Relaxed structures from a DFT study of the (031) twin boundary in C54 TiSi2

They can include metastable forms and reference structures, such as a clean host or a free molecule. Learned potentials proposed many of the starting structures, and made any amorphous part.

One form of the boundary (72 Si and 36 Ti atoms), relaxed in r2SCAN:
108
Lattice="4.7789 0 0 0 13.428 0 0 0 23.5543" pbc="T T T"
Ti 1.809 1.33 0.167
Si 0.631 3.576 0.218
Si 1.806 5.804 0.168
Ti 0.58 8.044 0.167
Si 1.759 10.29 0.218
Si 0.583 12.518 0.168
Si 4.206 1.735 1.425
Si 2.962 8.449 1.425
Ti 3.019 3.985 1.472
Si 4.186 6.247 1.535
Ti 4.149 10.699 1.472
Si 2.983 12.961 1.535
Si 0.637 4.422 2.733
Si 1.752 11.136 2.733
Si 1.831 2.21 2.865
Ti 1.8 6.678 2.858
Si 0.559 8.924 2.865
Ti 0.59 13.392 2.858
Si 2.967 0.311 4.016
Ti 4.232 2.595 4.022
Si 4.201 7.025 4.016
Ti 2.936 9.309 4.022
Si 3.015 4.833 4.124
Si 4.154 11.547 4.124
Si 0.487 0.702 5.418
Si 1.898 3.004 5.418
Ti 0.622 5.239 5.418
Si 1.902 7.416 5.418
Si 0.492 9.718 5.418
Ti 1.768 11.953 5.418
Si 3.015 4.833 6.712
Si 4.154 11.547 6.712
Si 2.967 0.311 6.821
Ti 4.232 2.595 6.815
Si 4.201 7.025 6.821
Ti 2.936 9.309 6.815
Si 1.831 2.21 7.972
Ti 1.8 6.678 7.978
Si 0.559 8.924 7.972
Ti 0.59 13.392 7.978
Si 0.637 4.422 8.103
Si 1.752 11.136 8.103
Si 4.186 6.247 9.301
Si 2.983 12.961 9.301
Si 4.206 1.735 9.411
Ti 3.019 3.985 9.365
Si 2.962 8.449 9.411
Ti 4.149 10.699 9.365
Si 0.631 3.576 10.619
Si 1.759 10.29 10.619
Ti 1.809 1.33 10.669
Si 1.806 5.804 10.669
Ti 0.58 8.044 10.669
Si 0.583 12.518 10.669
Si 4.195 0.91 11.945
Ti 4.199 5.384 11.944
Si 2.973 7.624 11.945
Ti 2.97 12.098 11.944
Si 3.02 3.138 11.995
Si 4.148 9.852 11.995
Ti 0.63 2.729 13.249
Si 1.817 4.979 13.202
Ti 1.76 9.443 13.249
Si 0.572 11.693 13.202
Si 1.796 0.467 13.312
Si 0.593 7.181 13.312
Si 3.027 2.292 14.51
Si 4.141 9.006 14.51
Ti 4.189 0.036 14.636
Si 4.22 4.504 14.642
Ti 2.979 6.75 14.636
Si 2.948 11.218 14.642
Ti 1.842 4.119 15.799
Si 0.578 6.402 15.793
Ti 0.547 10.833 15.799
Si 1.812 13.116 15.793
Si 0.625 1.881 15.902
Si 1.764 8.595 15.902
Ti 3.011 1.475 17.195
Si 4.287 3.71 17.195
Si 2.877 6.012 17.195
Ti 4.157 8.189 17.195
Si 2.881 10.424 17.195
Si 4.291 12.726 17.195
Si 0.625 1.881 18.489
Si 1.764 8.595 18.489
Ti 1.842 4.119 18.592
Si 0.578 6.402 18.598
Ti 0.547 10.833 18.592
Si 1.812 13.116 18.598
Si 4.22 4.504 19.749
Si 2.948 11.218 19.749
Ti 4.189 0.036 19.755
Ti 2.979 6.75 19.755
Si 3.027 2.292 19.88
Si 4.141 9.006 19.88
Si 1.796 0.467 21.078
Ti 0.63 2.729 21.142
Si 0.593 7.181 21.078
Ti 1.76 9.443 21.142
Si 1.817 4.979 21.188
Si 0.572 11.693 21.188
Si 4.195 0.91 22.446
Si 3.02 3.138 22.396
Ti 4.199 5.384 22.447
Si 2.973 7.624 22.446
Si 4.148 9.852 22.396
Ti 2.97 12.098 22.447

The cleaved cell (72 Si and 36 Ti atoms), relaxed in r2SCAN:
108
Lattice="4.7789 0 0 0 13.428 0 0 0 36.5543" pbc="T T F"
Si 3.012 0.317 7.235
Ti 4.221 2.54 7.246
Si 4.158 7.031 7.235
Ti 2.949 9.254 7.246
Si 2.841 4.602 7.273
Si 4.329 11.316 7.273
Si 1.867 2.241 8.323
Si 0.524 8.955 8.323
Ti 1.791 6.671 8.404
Ti 0.6 13.385 8.404
Si 0.616 4.381 8.517
Si 1.775 11.095 8.517
Si 4.178 6.269 9.643
Si 2.992 12.983 9.643
Si 4.208 1.734 9.815
Si 2.963 8.448 9.815
Ti 3.036 3.979 9.857
Ti 4.134 10.693 9.857
Si 0.628 3.59 11.034
Si 1.763 10.304 11.034
Ti 1.825 1.344 11.057
Si 1.793 5.827 11.081
Ti 0.566 8.058 11.057
Si 0.598 12.541 11.081
Si 4.207 0.912 12.38
Si 3.029 3.14 12.427
Ti 4.197 5.39 12.374
Si 2.963 7.626 12.38
Si 4.141 9.854 12.427
Ti 2.973 12.104 12.374
Si 1.814 4.981 13.625
Si 0.577 11.695 13.625
Si 1.803 0.478 13.733
Ti 0.63 2.732 13.695
Si 0.588 7.192 13.733
Ti 1.761 9.446 13.695
Si 3.026 2.297 14.953
Si 4.144 9.011 14.953
Ti 4.197 0.047 15.054
Si 4.213 4.513 15.075
Ti 2.973 6.761 15.054
Si 2.957 11.227 15.075
Ti 1.835 4.126 16.226
Si 0.574 6.414 16.212
Ti 0.556 10.84 16.226
Si 1.818 13.128 16.212
Si 0.624 1.886 16.336
Si 1.768 8.6 16.336
Ti 3.008 1.485 17.629
Si 4.281 3.721 17.626
Si 2.882 6.022 17.619
Ti 4.162 8.199 17.629
Si 2.889 10.435 17.626
Si 4.289 12.736 17.619
Si 0.62 1.892 18.929
Si 1.771 8.606 18.929
Ti 1.844 4.127 19.011
Si 0.58 6.411 19.03
Ti 0.548 10.84 19.011
Si 1.811 13.125 19.03
Ti 4.186 0.049 20.191
Si 4.217 4.513 20.168
Ti 2.984 6.763 20.191
Si 2.953 11.227 20.168
Si 3.02 2.306 20.317
Si 4.15 9.02 20.317
Si 1.793 0.483 21.51
Si 0.599 7.197 21.51
Ti 0.617 2.741 21.577
Si 1.812 4.984 21.607
Ti 1.774 9.455 21.577
Si 0.579 11.698 21.607
Si 3.011 3.149 22.842
Si 4.159 9.863 22.842
Si 4.188 0.915 22.878
Ti 4.19 5.393 22.853
Si 2.982 7.629 22.878
Ti 2.98 12.107 22.853
Si 1.787 5.806 24.127
Si 0.605 12.52 24.127
Ti 1.795 1.344 24.163
Si 0.596 3.592 24.2
Ti 0.596 8.058 24.163
Si 1.795 10.306 24.2
Si 4.18 1.786 25.47
Ti 2.969 4.015 25.506
Si 4.163 6.265 25.516
Si 2.99 8.5 25.47
Ti 4.201 10.729 25.506
Si 3.007 12.979 25.516
Si 0.586 4.413 26.749
Ti 1.755 6.658 26.708
Si 1.805 11.127 26.749
Ti 0.636 13.372 26.708
Si 1.788 2.228 26.901
Si 0.603 8.942 26.901
Si 2.995 0.341 28.033
Si 4.175 7.055 28.033
Ti 4.177 2.631 28.142
Ti 2.993 9.345 28.142
Si 2.923 4.918 28.243
Si 4.247 11.632 28.243
Si 0.426 0.56 29.295
Si 1.759 2.994 29.305
Ti 0.566 5.225 29.319
Si 1.965 7.274 29.295
Si 0.632 9.708 29.305
Ti 1.826 11.939 29.319

The cleaved cell (72 Si and 36 Ti atoms), relaxed in r2SCAN:
108
Lattice="4.7789 0 0 0 13.428 0 0 0 36.5543" pbc="T T F"
Si 2.7 6.847 6.454
Si 1.775 3.023 6.58
Ti 0.571 5.326 6.626
Si 2.888 4.791 7.724
Ti 4.207 2.663 7.774
Ti 2.984 9.238 7.884
Si 4.289 11.347 7.92
Si 3.075 0.326 8
Si 4.283 7.105 8.135
Si 1.793 2.231 8.893
Si 0.61 9.033 9.027
Ti 1.79 6.697 9.107
Si 1.852 11.157 9.084
Ti 0.618 13.369 9.084
Si 0.61 4.419 9.174
Si 4.181 1.77 10.399
Ti 2.986 4.007 10.403
Si 4.18 6.232 10.446
Si 2.998 12.972 10.377
Si 2.976 8.471 10.501
Ti 4.159 10.696 10.508
Ti 1.799 1.345 11.708
Si 0.6 3.589 11.695
Ti 0.581 8.077 11.729
Si 1.772 10.314 11.701
Si 0.599 12.537 11.742
Si 1.792 5.813 11.768
Si 4.193 0.92 13.023
Si 2.967 7.632 13.049
Ti 2.981 12.116 13.021
Si 3.008 3.151 13.051
Ti 4.19 5.393 13.055
Si 4.145 9.861 13.091
Ti 0.617 2.745 14.316
Si 1.811 4.99 14.288
Si 0.577 11.704 14.281
Si 1.794 0.483 14.379
Si 0.59 7.201 14.401
Ti 1.763 9.454 14.358
Si 3.02 2.311 15.575
Si 4.146 9.018 15.613
Ti 4.19 0.057 15.704
Si 4.218 4.514 15.733
Ti 2.977 6.764 15.715
Si 2.957 11.238 15.73
Ti 1.84 4.129 16.883
Si 0.575 6.413 16.879
Ti 0.555 10.852 16.877
Si 1.812 13.137 16.853
Si 0.62 1.899 16.963
Si 1.765 8.608 16.996
Ti 3.007 1.491 18.267
Si 4.28 3.726 18.279
Si 2.881 6.028 18.283
Ti 4.163 8.205 18.288
Si 2.89 10.44 18.275
Si 4.289 12.742 18.271
Si 0.627 1.894 19.558
Si 1.772 8.613 19.591
Ti 1.836 4.138 19.677
Si 0.58 6.423 19.701
Ti 0.551 10.843 19.672
Si 1.816 13.127 19.675
Ti 4.193 0.05 20.839
Si 4.213 4.524 20.825
Si 2.952 11.228 20.821
Si 3.024 2.304 20.941
Ti 2.98 6.771 20.851
Si 4.15 9.025 20.979
Si 1.801 0.487 22.154
Ti 0.628 2.74 22.196
Si 0.598 7.197 22.175
Ti 1.774 9.459 22.239
Si 1.814 4.99 22.274
Si 0.58 11.704 22.267
Si 4.203 0.918 23.505
Si 3.025 3.147 23.464
Ti 4.189 5.402 23.533
Si 2.977 7.634 23.531
Si 4.162 9.865 23.504
Ti 2.98 12.107 23.499
Ti 1.81 1.363 24.825
Si 1.792 5.823 24.812
Ti 0.593 8.059 24.846
Si 0.599 12.527 24.786
Si 0.619 3.6 24.853
Si 1.791 10.303 24.859
Ti 3.011 3.982 26.046
Si 4.194 1.757 26.053
Si 2.99 12.946 26.109
Si 4.172 6.258 26.177
Si 2.989 8.484 26.155
Ti 4.184 10.721 26.151
Si 1.781 11.133 27.38
Ti 0.601 13.411 27.447
Si 1.781 2.319 27.528
Si 0.539 4.443 27.471
Ti 1.773 6.655 27.47
Si 0.598 8.945 27.661
Si 2.887 0.391 28.42
Si 2.881 4.633 28.634
Si 4.095 7.04 28.555
Ti 4.186 2.524 28.67
Ti 2.963 9.377 28.781
Si 4.282 11.505 28.83
Ti 1.82 12.04 29.928
Si 0.616 9.737 29.974
Si 4.471 0.133 30.1
